Relaxed structures from a DFT study of C on N's site at the I1 stacking fault on (0001) in InN (P63mc)

They can include metastable forms and reference structures, such as a clean host or a free molecule. Learned potentials proposed many of the starting structures, and made any amorphous part.

A guest at one site (CIn108N107, charge -1), relaxed in r2SCAN:
216
Lattice="10.6427 -6.1446 0 0 12.2892 0 -1.7738 1.0241 25.7689" pbc="T T T"
N 5.321 -3.072 2.155
N 8.868 -3.073 2.155
N 3.548 -0.001 2.154
N 7.094 0 2.153
N 1.774 3.072 2.154
N 5.322 3.072 2.154
N 8.868 3.072 2.155
N 0 6.145 2.155
N 3.548 6.144 2.154
N 7.095 6.144 2.154
N 1.773 9.216 2.154
N 0 12.288 2.154
In 1.774 -1.025 2.848
In 5.322 -1.025 2.85
In 8.868 -1.024 2.847
In 0 2.047 2.848
In 3.548 2.047 2.848
In 7.095 2.047 2.85
In 1.774 5.12 2.848
In 5.322 5.12 2.848
In 8.868 5.12 2.849
In 0 8.193 2.85
In 3.547 8.193 2.849
In 7.094 8.192 2.85
N 5.323 -1.025 5.016
N 8.867 -1.024 5.013
N -0.001 2.047 5.014
N 3.549 2.047 5.014
N 7.096 2.047 5.016
N 1.774 5.122 5.014
N 5.323 5.121 5.013
N 8.867 5.119 5.015
N 0 8.194 5.016
N 3.547 8.194 5.015
N 7.093 8.191 5.016
N 1.774 11.263 5.013
In 5.321 -3.073 5.717
In 8.867 -3.072 5.711
In 3.547 -0.002 5.711
In 7.095 0 5.717
In 1.774 3.072 5.709
In 5.323 3.073 5.711
In 8.869 3.072 5.717
In -0.002 6.145 5.711
In 3.549 6.145 5.711
In 7.095 6.144 5.717
In 1.774 9.217 5.717
In 0 12.287 5.711
N 5.321 -3.073 7.881
N 8.865 -3.07 7.873
N 3.547 -0.005 7.873
N 7.094 0 7.882
N 1.774 3.072 7.869
N 5.325 3.075 7.873
N 8.869 3.072 7.881
N -0.005 6.146 7.873
N 3.552 6.146 7.873
N 7.096 6.145 7.881
N 1.774 9.215 7.881
N 0.001 12.284 7.873
In 7.097 -4.096 8.583
In 1.774 -1.024 8.583
In 5.319 -1.024 8.583
In 8.869 -1.025 8.583
In -0.002 2.047 8.57
In 3.549 2.047 8.57
In 7.093 2.049 8.583
In 1.774 5.122 8.57
In 5.321 5.12 8.583
In 8.871 5.121 8.583
In 0 8.19 8.583
In 3.548 8.19 8.583
N 7.095 -4.096 10.746
N 1.774 -1.024 10.747
N 5.321 -1.025 10.746
N 8.869 -1.025 10.747
N -0.011 2.042 10.718
N 3.558 2.042 10.718
N 7.095 2.048 10.746
N 1.774 5.133 10.718
N 5.321 5.12 10.747
N 8.869 5.119 10.746
N -0.001 8.192 10.746
N 3.548 8.192 10.746
In 5.321 -3.073 11.448
In 7.095 0 11.448
In 8.869 3.072 11.448
In 7.095 6.144 11.449
In 1.774 9.216 11.448
In 8.877 -3.076 11.453
In 0.001 0.008 11.453
In 3.546 0.008 11.453
In 1.774 3.072 11.464
In 5.313 3.069 11.453
In 0.007 6.138 11.453
In 3.541 6.139 11.453
N 5.321 -3.073 13.619
N 8.839 -3.066 13.624
N 3.556 -0.029 13.624
N 7.086 0.005 13.622
C 1.774 3.072 13.624
N 5.351 3.078 13.624
N 8.869 3.071 13.619
N 7.104 6.149 13.623
N -0.021 6.165 13.624
N 3.568 6.166 13.624
N 1.773 9.205 13.622
N -0.009 12.26 13.624
In 8.882 -5.113 14.313
In 7.085 -2.042 14.318
In 1.773 1.034 14.31
In 5.307 1.031 14.313
In 8.858 1.028 14.318
In 0.009 4.09 14.31
In 3.538 4.09 14.31
In 7.105 4.102 14.318
In 1.773 7.152 14.313
In 5.332 7.174 14.318
In 0 10.228 14.318
In 3.546 10.228 14.318
N 8.869 -5.121 16.49
N 7.089 -2.047 16.493
N 1.773 1.002 16.509
N 5.32 1.024 16.49
N 8.863 1.027 16.493
N -0.019 4.106 16.509
N 3.565 4.106 16.509
N 7.1 4.098 16.493
N 1.773 7.166 16.49
N 5.326 7.172 16.493
N -0.001 10.234 16.493
N 3.548 10.234 16.493
In 1.773 3.071 17.137
In 5.321 -3.073 17.179
In 8.865 -3.071 17.176
In 3.547 -0.005 17.176
In 7.092 0.001 17.175
In 5.324 3.073 17.176
In 8.869 3.071 17.179
In -0.004 6.145 17.176
In 3.55 6.146 17.176
In 7.097 6.145 17.175
In 1.773 9.213 17.175
In -0.001 12.284 17.176
N 1.773 3.072 19.33
N 5.321 -3.073 19.353
N 8.864 -3.075 19.354
N 3.551 -0.004 19.353
N 7.095 -0.001 19.35
N 5.325 3.07 19.353
N 8.869 3.071 19.353
N -0.001 6.148 19.353
N 3.548 6.149 19.353
N 7.094 6.144 19.35
N 1.773 9.216 19.35
N -0.004 12.286 19.354
In 7.095 -2.048 20.036
In 1.773 1.027 20.02
In 5.322 1.023 20.036
In 8.868 1.023 20.036
In 0.003 4.094 20.02
In 3.544 4.094 20.02
In 7.095 4.096 20.036
In 1.773 7.169 20.036
In 5.322 7.168 20.036
In 8.868 7.167 20.036
In 0 10.24 20.036
In 3.547 10.24 20.036
N 7.094 -2.048 22.209
N 1.773 1.024 22.199
N 5.321 1.023 22.209
N 8.868 1.023 22.209
N 0 4.095 22.199
N 3.547 4.095 22.199
N 7.095 4.096 22.209
N 1.773 7.168 22.209
N 5.322 7.168 22.209
N 8.868 7.168 22.209
N 0 10.239 22.209
N 3.547 10.239 22.209
In 5.321 -3.073 22.895
In 8.87 -3.072 22.891
In 0.002 0 22.891
In 3.545 0 22.89
In 7.094 0 22.896
In 1.774 3.072 22.887
In 5.319 3.073 22.89
In 8.869 3.072 22.895
In 0 6.142 22.891
In 3.547 6.142 22.891
In 7.095 6.144 22.896
In 1.774 9.216 22.896
N 5.321 -3.073 25.066
N 8.869 -3.073 25.063
N 0 0 25.063
N 3.547 0 25.062
N 7.095 -0.001 25.067
N 1.774 3.072 25.06
N 5.321 3.072 25.062
N 8.869 3.072 25.066
N 0 6.143 25.063
N 3.547 6.143 25.063
N 7.095 6.144 25.066
N 1.774 9.216 25.066
In 3.547 -2.048 25.755
In 7.095 -2.049 25.755
In -1.773 1.024 25.754
In 1.774 1.024 25.754
In 5.32 1.024 25.753
In 0 4.095 25.754
In 3.547 4.095 25.754
In 7.094 4.095 25.755
In -1.773 7.168 25.755
In 1.774 7.167 25.754
In 5.321 7.168 25.755
In 0 10.241 25.754

A guest at one site (CIn108N107, charge -1), relaxed in r2SCAN:
216
Lattice="10.6427 -6.1446 0 0 12.2892 0 -1.7738 1.0241 25.7689" pbc="T T T"
N 8.867 -3.071 2.154
N 3.547 -0.003 2.15
N 7.096 -0.001 2.15
N 1.771 3.073 2.15
N 5.323 3.073 2.15
N 8.871 3.073 2.154
N -0.003 6.145 2.154
N 3.547 6.146 2.15
N 7.097 6.145 2.154
N 1.774 9.214 2.154
N 5.321 9.214 2.154
N -0.002 12.288 2.15
In 5.323 -1.025 2.848
In -0.002 2.047 2.848
In 3.547 2.048 2.843
In 7.097 2.047 2.848
In 1.774 5.123 2.848
In 5.321 5.122 2.848
In 1.772 11.264 2.848
In 7.095 -4.097 2.855
In 8.868 -1.024 2.855
In 8.869 5.121 2.855
In 0 8.193 2.855
In 3.547 8.192 2.855
N 7.095 -4.097 5.02
N 5.326 -1.027 5.01
N 8.868 -1.024 5.02
N -0.004 2.045 5.009
N 3.548 2.048 5.002
N 7.1 2.045 5.009
N 1.774 5.126 5.009
N 5.321 5.126 5.009
N 8.87 5.121 5.02
N 0 8.193 5.02
N 3.548 8.192 5.02
N 1.769 11.262 5.009
In 5.321 -3.071 5.721
In 8.87 -3.073 5.721
In 0.002 0.001 5.722
In 3.548 -0.002 5.703
In 7.093 0.001 5.722
In 1.773 3.073 5.703
In 5.323 3.073 5.703
In 8.867 3.071 5.721
In 0.001 6.143 5.721
In 3.548 6.141 5.722
In 7.094 6.143 5.721
In 1.774 9.218 5.721
N 3.548 -0.01 7.849
N 1.765 3.077 7.849
N 5.33 3.077 7.849
N 8.868 -3.071 7.884
N 0.006 0.003 7.887
N 7.089 0.003 7.887
N 8.87 3.074 7.884
N -0.002 6.144 7.884
N 3.548 6.137 7.887
N 7.097 6.145 7.884
N 1.775 9.215 7.884
N 5.321 9.215 7.884
In 7.095 -4.097 8.583
In 1.787 -1.02 8.587
In 5.309 -1.02 8.587
In 8.864 -1.021 8.582
In 3.548 2.048 8.598
In 0.01 2.057 8.587
In 7.086 2.057 8.587
In 1.771 5.107 8.587
In 5.325 5.107 8.587
In 8.874 5.123 8.582
In 0 8.192 8.584
In 3.548 8.186 8.582
N 7.095 -4.096 10.749
N 8.856 -1.017 10.749
N 8.881 5.127 10.749
N 0 8.192 10.749
N 3.547 8.178 10.749
N 5.325 -1.054 10.753
C 3.548 2.048 10.756
N -0.028 2.06 10.753
N 7.123 2.06 10.753
N 1.75 5.138 10.753
N 5.346 5.139 10.753
N 1.77 11.234 10.753
In 8.858 -3.063 11.443
In 0.018 0.01 11.434
In 3.547 0.013 11.447
In 7.077 0.01 11.434
In 1.784 3.065 11.447
In 5.31 3.065 11.446
In 8.88 3.081 11.443
In -0.013 6.148 11.443
In 3.547 6.123 11.434
In 7.108 6.149 11.443
In 1.776 9.203 11.443
In 5.318 9.203 11.443
N 8.86 -3.066 13.625
N 0.005 0.003 13.618
N 7.089 0.003 13.618
N 8.877 3.078 13.625
N -0.011 6.148 13.625
N 3.547 6.138 13.618
N 7.104 6.148 13.625
N 1.774 9.206 13.625
N 5.319 9.206 13.625
N 3.547 -0.024 13.652
N 1.752 3.084 13.651
N 5.341 3.084 13.651
In 8.876 -5.115 14.311
In 7.085 -2.045 14.311
In 1.781 1.028 14.309
In 5.312 1.028 14.308
In 8.86 1.03 14.311
In -0.012 4.102 14.322
In 3.547 4.087 14.308
In 7.105 4.102 14.322
In 1.772 7.158 14.311
In 5.322 7.159 14.311
In 0.008 10.244 14.311
In 3.547 10.228 14.322
N 8.87 -5.119 16.487
N 7.091 -2.048 16.487
N 1.772 1.024 16.489
N 5.32 1.023 16.489
N 8.866 1.026 16.487
N -0.008 4.1 16.498
N 3.546 4.096 16.489
N 7.101 4.1 16.498
N 1.772 7.165 16.487
N 5.321 7.165 16.487
N 0.002 10.241 16.487
N 3.546 10.232 16.498
In 8.864 -3.071 17.174
In 0.001 0.001 17.172
In 3.546 -0.002 17.166
In 7.092 0.001 17.171
In 1.771 3.073 17.166
In 5.322 3.073 17.166
In 8.872 3.073 17.174
In -0.004 6.147 17.174
In 3.546 6.142 17.172
In 7.097 6.147 17.174
In 1.772 9.213 17.174
In 5.321 9.213 17.174
N 8.866 -3.073 19.347
N 3.547 -0.001 19.342
N 7.095 -0.001 19.345
N 1.772 3.072 19.343
N 5.321 3.072 19.342
N 8.87 3.072 19.347
N -0.002 6.146 19.347
N 3.547 6.145 19.346
N 7.095 6.146 19.347
N 1.772 9.215 19.347
N 5.321 9.215 19.347
N -0.001 12.289 19.346
In 8.869 -5.121 20.034
In 3.547 -2.048 20.029
In 7.093 -2.048 20.033
In 1.774 1.024 20.029
In 5.319 1.024 20.028
In 8.867 1.024 20.033
In -0.001 4.096 20.03
In 3.547 4.095 20.029
In 7.094 4.096 20.029
In 1.773 7.168 20.034
In 5.32 7.168 20.033
In -0.001 10.241 20.033
N 8.868 -5.121 22.204
N 3.547 -2.049 22.201
N 7.094 -2.048 22.204
N 1.773 1.024 22.201
N 5.32 1.024 22.201
N 8.868 1.024 22.204
N -0.001 4.096 22.202
N 3.547 4.096 22.201
N 7.095 4.096 22.201
N 1.773 7.168 22.204
N 5.32 7.168 22.204
N -0.001 10.241 22.204
In 5.32 -3.073 22.893
In 8.868 -3.072 22.893
In 0 0 22.893
In 3.547 -0.001 22.891
In 7.094 0 22.893
In 1.773 3.072 22.891
In 5.321 3.072 22.891
In 8.868 3.072 22.893
In -0.001 6.144 22.893
In 3.547 6.144 22.893
In 7.094 6.144 22.893
In 1.773 9.217 22.893
N 5.321 -3.073 25.062
N 8.867 -3.072 25.062
N 3.548 -0.001 25.06
N 7.095 0 25.061
N 1.773 3.072 25.06
N 5.322 3.072 25.06
N 8.868 3.072 25.062
N -0.001 6.145 25.062
N 3.548 6.145 25.061
N 7.094 6.144 25.061
N 1.773 9.217 25.061
N -0.001 12.288 25.061
In 7.094 -2.048 25.757
In 1.774 1.023 25.754
In 5.321 1.024 25.754
In 8.867 1.024 25.757
In -0.001 4.096 25.754
In 3.548 4.096 25.754
In 7.095 4.097 25.757
In 1.773 7.169 25.754
In 5.322 7.169 25.757
In 8.868 7.168 25.754
In 0 10.24 25.757
In 3.547 10.24 25.757

A guest at one site (CIn108N107, charge -1), relaxed in r2SCAN:
216
Lattice="10.6427 -6.1446 0 0 12.2892 0 -1.7738 1.0241 25.7689" pbc="T T T"
N 5.322 -3.072 2.155
N 8.869 -3.073 2.159
N 0.001 -0.001 2.156
N 3.548 -0.001 2.153
N 7.095 -0.001 2.155
N 1.775 3.072 2.156
N 5.321 3.072 2.155
N 8.869 3.072 2.159
N 0 6.144 2.158
N 3.548 6.144 2.159
N 7.095 6.144 2.158
N 1.774 9.217 2.155
In 7.095 -4.096 2.847
In 1.775 -1.024 2.846
In 5.322 -1.024 2.846
In 8.869 -1.024 2.847
In 0.001 2.048 2.846
In 3.548 2.047 2.846
In 7.095 2.047 2.846
In 1.774 5.12 2.848
In 5.322 5.119 2.847
In 8.869 5.12 2.848
In 0.001 8.193 2.847
In 3.548 8.193 2.846
N 7.095 -4.097 5.015
N 1.775 -1.025 5.015
N 5.323 -1.025 5.015
N 8.869 -1.024 5.015
N 0 2.048 5.015
N 3.549 2.048 5.015
N 7.096 2.047 5.015
N 1.774 5.121 5.017
N 5.322 5.12 5.015
N 8.868 5.12 5.017
N 0.001 8.193 5.015
N 3.548 8.193 5.015
In 5.322 -3.073 5.711
In 8.868 -3.072 5.71
In 0 -0.001 5.708
In 3.549 -0.001 5.708
In 7.096 0 5.711
In 1.774 3.072 5.708
In 5.323 3.072 5.71
In 8.869 3.071 5.711
In -0.001 6.145 5.711
In 3.549 6.145 5.711
In 7.095 6.145 5.711
In 1.774 9.215 5.71
N 8.867 -3.071 7.875
N 3.55 -0.001 7.873
N 7.098 0.001 7.877
N 1.774 3.074 7.873
N 5.324 3.073 7.875
N 8.869 3.069 7.876
N -0.002 6.146 7.877
N 3.55 6.146 7.876
N 7.093 6.145 7.877
N 1.774 9.214 7.876
N 5.322 9.214 7.877
N -0.001 12.288 7.873
In 7.096 -4.097 8.579
In 5.325 -1.026 8.572
In 8.87 -1.025 8.579
In -0.001 2.049 8.569
In 3.549 2.049 8.569
In 7.095 2.048 8.579
In 1.774 5.123 8.571
In 5.321 5.12 8.579
In 8.867 5.118 8.571
In 0 8.193 8.579
In 3.548 8.193 8.579
In 1.774 11.263 8.569
N 7.098 -4.098 10.744
N 5.329 -1.028 10.732
N 8.871 -1.025 10.744
N -0.001 2.049 10.729
N 3.55 2.049 10.729
N 7.094 2.047 10.744
N 1.774 5.128 10.731
N 5.32 5.119 10.744
N 8.863 5.116 10.731
N 0.001 8.195 10.744
N 3.548 8.195 10.744
N 1.774 11.263 10.729
In 5.324 -3.071 11.448
In 8.874 -3.075 11.449
In 3.551 -0.002 11.429
In 7.095 -0.003 11.448
In 1.774 3.075 11.429
In 5.317 3.069 11.449
In 8.868 3.074 11.448
In 0.003 6.145 11.447
In 3.546 6.145 11.447
In 7.096 6.142 11.447
In 1.774 9.222 11.449
In -0.002 12.287 11.429
N 5.325 -3.072 13.617
N 8.876 -3.076 13.62
N 3.557 -0.006 13.58
N 7.097 -0.003 13.617
N 1.774 3.082 13.58
N 5.315 3.068 13.62
N 8.866 3.072 13.617
N 0.002 6.147 13.617
N 3.546 6.147 13.617
N 7.094 6.141 13.617
N 1.774 9.224 13.62
N -0.009 12.284 13.58
In 7.102 -2.052 14.322
In 3.551 -2.036 14.325
In 1.774 1.024 14.335
In 5.312 1.014 14.325
In 8.869 1.024 14.321
In 0.013 4.092 14.324
In 3.535 4.092 14.325
In 7.089 4.092 14.322
In 1.774 7.175 14.322
In 5.322 7.168 14.321
In 8.879 7.159 14.325
In -0.003 10.253 14.325
N 7.107 -2.056 16.49
C 1.774 1.023 16.492
N 5.35 1.013 16.491
N 8.869 1.023 16.487
N -0.004 4.125 16.49
N 3.553 4.126 16.49
N 7.083 4.089 16.49
N 1.774 7.182 16.49
N 5.321 7.169 16.487
N 8.84 7.157 16.49
N -0.024 10.221 16.49
N 3.571 10.222 16.491
In 5.334 -3.078 17.179
In 8.887 -3.083 17.171
In 0.011 0.006 17.177
In 3.537 0.006 17.178
In 7.106 -0.008 17.179
In 1.775 3.059 17.177
In 5.304 3.062 17.171
In 8.857 3.066 17.179
In 7.085 6.136 17.179
In 0.002 6.157 17.179
In 3.546 6.157 17.179
In 1.774 9.237 17.171
N 8.871 -3.074 19.349
N 5.32 3.071 19.349
N 1.774 9.219 19.349
N 5.327 -3.076 19.354
N 3.566 -0.011 19.375
N 7.101 -0.003 19.354
N 1.774 3.093 19.375
N 8.864 3.068 19.354
N 7.09 6.141 19.354
N 0 6.15 19.354
N 3.548 6.15 19.354
N -0.018 12.278 19.375
In 7.099 -2.051 20.035
In 1.774 1.023 20.003
In 5.326 1.022 20.038
In 8.869 1.023 20.04
In 0 4.1 20.038
In 3.549 4.1 20.038
In 7.092 4.094 20.035
In 1.774 7.172 20.035
In 5.322 7.168 20.04
In 8.865 7.167 20.038
In -0.003 10.238 20.038
In 3.551 10.238 20.038
N 8.864 -5.119 22.216
N 7.095 -2.049 22.211
N 1.774 1.024 22.195
N 5.326 1.026 22.216
N 8.869 1.024 22.215
N -0.004 4.099 22.215
N 3.552 4.099 22.216
N 7.095 4.096 22.211
N 1.774 7.168 22.211
N 5.322 7.168 22.215
N 0 10.235 22.216
N 3.548 10.235 22.215
In 5.323 -3.073 22.897
In 8.868 -3.072 22.898
In 0.003 0.001 22.883
In 3.545 0.001 22.882
In 7.096 -0.001 22.897
In 1.774 3.069 22.883
In 5.323 3.072 22.898
In 8.868 3.072 22.897
In 0.001 6.145 22.897
In 3.547 6.145 22.897
In 7.095 6.143 22.897
In 1.774 9.215 22.898
N 5.323 -3.073 25.071
N 8.869 -3.073 25.071
N 0.001 0 25.061
N 3.548 0 25.06
N 7.096 -0.001 25.071
N 1.774 3.072 25.061
N 5.322 3.072 25.071
N 8.868 3.072 25.071
N 0.001 6.145 25.071
N 3.548 6.145 25.071
N 7.095 6.143 25.071
N 1.774 9.216 25.071
In 1.774 1.024 25.749
In 3.548 -2.046 25.752
In 7.096 -2.049 25.757
In -1.772 1.022 25.753
In 5.32 1.022 25.752
In 0.002 4.095 25.753
In 3.546 4.095 25.752
In 7.095 4.096 25.757
In -1.773 7.168 25.757
In 1.774 7.169 25.757
In 5.322 7.168 25.757
In 0 10.243 25.752

A guest at one site (CIn108N107, charge -1), relaxed in r2SCAN:
216
Lattice="10.6427 -6.1446 0 0 12.2892 0 -1.7738 1.0241 25.7689" pbc="T T T"
N 8.864 -3.069 2.148
N 3.547 -0.005 2.148
N 1.774 3.072 2.14
N 5.326 3.075 2.148
N -0.005 6.147 2.148
N 3.552 6.147 2.148
N 0 12.284 2.148
N 5.321 -3.072 2.159
N 7.095 0 2.159
N 8.869 3.072 2.159
N 7.095 6.144 2.159
N 1.774 9.217 2.159
In -0.001 2.047 2.842
In 3.549 2.048 2.842
In 1.774 5.122 2.842
In 7.097 -4.096 2.859
In 1.774 -1.022 2.86
In 5.32 -1.023 2.86
In 8.871 -1.025 2.86
In 7.094 2.049 2.86
In 5.319 5.119 2.86
In 8.87 5.122 2.86
In 0 8.191 2.859
In 3.547 8.191 2.859
N 1.774 -1.018 5.025
N 5.324 -1.024 5.023
N 8.874 -1.027 5.025
N -0.009 2.043 4.988
N 3.557 2.043 4.988
N 7.096 2.046 5.023
N 1.774 5.131 4.988
N 5.316 5.117 5.025
N 8.867 5.12 5.023
N 0.001 8.195 5.023
N 3.547 8.195 5.023
N 7.094 8.191 5.023
In 5.321 -3.072 5.722
In 8.879 -3.081 5.725
In -0.002 0.013 5.725
In 3.55 0.013 5.725
In 7.1 -0.003 5.722
In 1.774 3.072 5.736
In 5.312 3.064 5.725
In 8.869 3.072 5.722
In 0.012 6.14 5.725
In 3.536 6.141 5.725
In 7.09 6.142 5.722
In 1.774 9.223 5.722
N 5.321 -3.072 7.887
N 8.84 -3.083 7.891
N 3.571 -0.019 7.891
N 7.107 -0.007 7.89
C 1.773 3.072 7.894
N 5.35 3.062 7.891
N 8.869 3.072 7.887
N 7.084 6.138 7.89
N -0.005 6.174 7.891
N 3.553 6.175 7.891
N 1.774 9.23 7.89
N -0.023 12.269 7.891
In 1.774 -1.004 8.572
In 5.333 -1.029 8.58
In 8.887 -1.034 8.572
In 7.106 2.04 8.58
In 0.011 2.054 8.577
In 3.537 2.055 8.578
In 1.775 5.108 8.577
In 5.304 5.111 8.572
In 8.857 5.115 8.58
In 0.002 8.205 8.58
In 3.546 8.206 8.58
In 7.085 8.185 8.579
N 1.774 -1.021 10.75
N 8.872 -1.026 10.75
N 5.319 5.119 10.75
N 5.327 -1.028 10.754
N -0.018 2.037 10.773
N 3.566 2.038 10.773
N 7.101 2.045 10.754
N 1.774 5.141 10.773
N 8.864 5.116 10.754
N 0 8.199 10.754
N 3.548 8.199 10.754
N 7.089 8.19 10.754
In 5.321 -3.072 11.444
In 8.865 -3.075 11.442
In 3.551 -0.002 11.442
In 7.099 -0.003 11.438
In 1.774 3.072 11.406
In 5.325 3.07 11.442
In 8.869 3.072 11.444
In 0 6.148 11.441
In 3.548 6.149 11.442
In 7.091 6.142 11.438
In 1.774 9.221 11.438
In -0.004 12.287 11.442
N 5.321 -3.072 13.625
N 8.864 -3.07 13.626
N 3.548 -0.005 13.625
N 7.094 0 13.621
N 1.774 3.072 13.605
N 5.326 3.075 13.625
N 8.869 3.072 13.625
N -0.004 6.147 13.625
N 3.552 6.147 13.625
N 7.096 6.145 13.621
N 1.774 9.215 13.621
N 0 12.284 13.625
In 8.871 -5.12 14.309
In 7.094 -2.046 14.315
In 1.774 1.028 14.303
In 5.32 1.025 14.309
In 8.866 1.024 14.315
In 0.003 4.094 14.303
In 3.544 4.094 14.303
In 7.096 4.098 14.315
In 1.774 7.166 14.309
In 5.324 7.169 14.315
In 0.001 10.239 14.315
In 3.546 10.239 14.315
N 8.869 -5.121 16.483
N 7.094 -2.047 16.487
N 1.773 1.025 16.479
N 5.321 1.024 16.483
N 8.867 1.024 16.487
N 0 4.096 16.48
N 3.547 4.096 16.479
N 7.096 4.097 16.487
N 1.773 7.168 16.483
N 5.322 7.169 16.487
N 0 10.239 16.487
N 3.547 10.239 16.487
In 5.321 -3.072 17.173
In 8.87 -3.072 17.169
In 0.001 0 17.168
In 3.546 0 17.168
In 7.093 0.001 17.173
In 1.774 3.072 17.168
In 5.32 3.073 17.168
In 8.869 3.072 17.173
In 0 6.143 17.169
In 3.547 6.143 17.168
In 7.096 6.145 17.173
In 1.774 9.215 17.173
N 5.321 -3.072 19.343
N 8.869 -3.072 19.34
N 0 0 19.34
N 3.547 0 19.339
N 7.095 0 19.343
N 1.774 3.072 19.34
N 5.321 3.072 19.339
N 8.869 3.072 19.343
N 0 6.144 19.34
N 3.547 6.144 19.34
N 7.095 6.144 19.343
N 1.774 9.216 19.343
In 8.869 -5.121 20.031
In 3.547 -2.048 20.032
In 7.095 -2.049 20.032
In 1.774 1.024 20.031
In 5.32 1.025 20.031
In 8.869 1.024 20.032
In 0 4.096 20.031
In 3.548 4.096 20.031
In 7.094 4.096 20.032
In 1.774 7.168 20.031
In 5.321 7.168 20.031
In 0 10.241 20.031
N 3.547 -2.048 22.2
N 7.094 -2.049 22.2
N 1.774 1.023 22.199
N 5.32 1.024 22.199
N 8.868 1.025 22.2
N 0 4.096 22.2
N 3.548 4.096 22.199
N 7.095 4.096 22.2
N 1.774 7.169 22.2
N 5.322 7.169 22.199
N 8.868 7.168 22.2
N 0 10.24 22.199
In 8.868 -3.073 22.893
In 0 -0.001 22.893
In 3.548 0 22.896
In 7.094 0 22.893
In 1.775 3.072 22.893
In 5.322 3.072 22.896
In 8.869 3.073 22.895
In 0 6.145 22.893
In 3.548 6.145 22.893
In 7.094 6.144 22.895
In 1.774 9.218 22.895
In 5.32 9.216 22.895
N 8.867 -3.074 25.058
N 3.55 -0.001 25.061
N 7.094 0.001 25.058
N 1.776 3.071 25.058
N 5.323 3.071 25.061
N 8.869 3.075 25.061
N 0 6.147 25.058
N 3.549 6.145 25.058
N 7.093 6.144 25.061
N 1.774 9.219 25.061
N 5.319 9.216 25.061
N 0 12.288 25.058
In 3.547 -2.048 25.763
In 7.093 -2.047 25.756
In 1.774 1.022 25.756
In 5.322 1.024 25.763
In 8.867 1.025 25.756
In 0 4.096 25.751
In 3.55 4.097 25.756
In 7.095 4.096 25.763
In 1.776 7.17 25.756
In 5.321 7.168 25.763
In 0 10.241 25.763
In -1.774 13.311 25.756
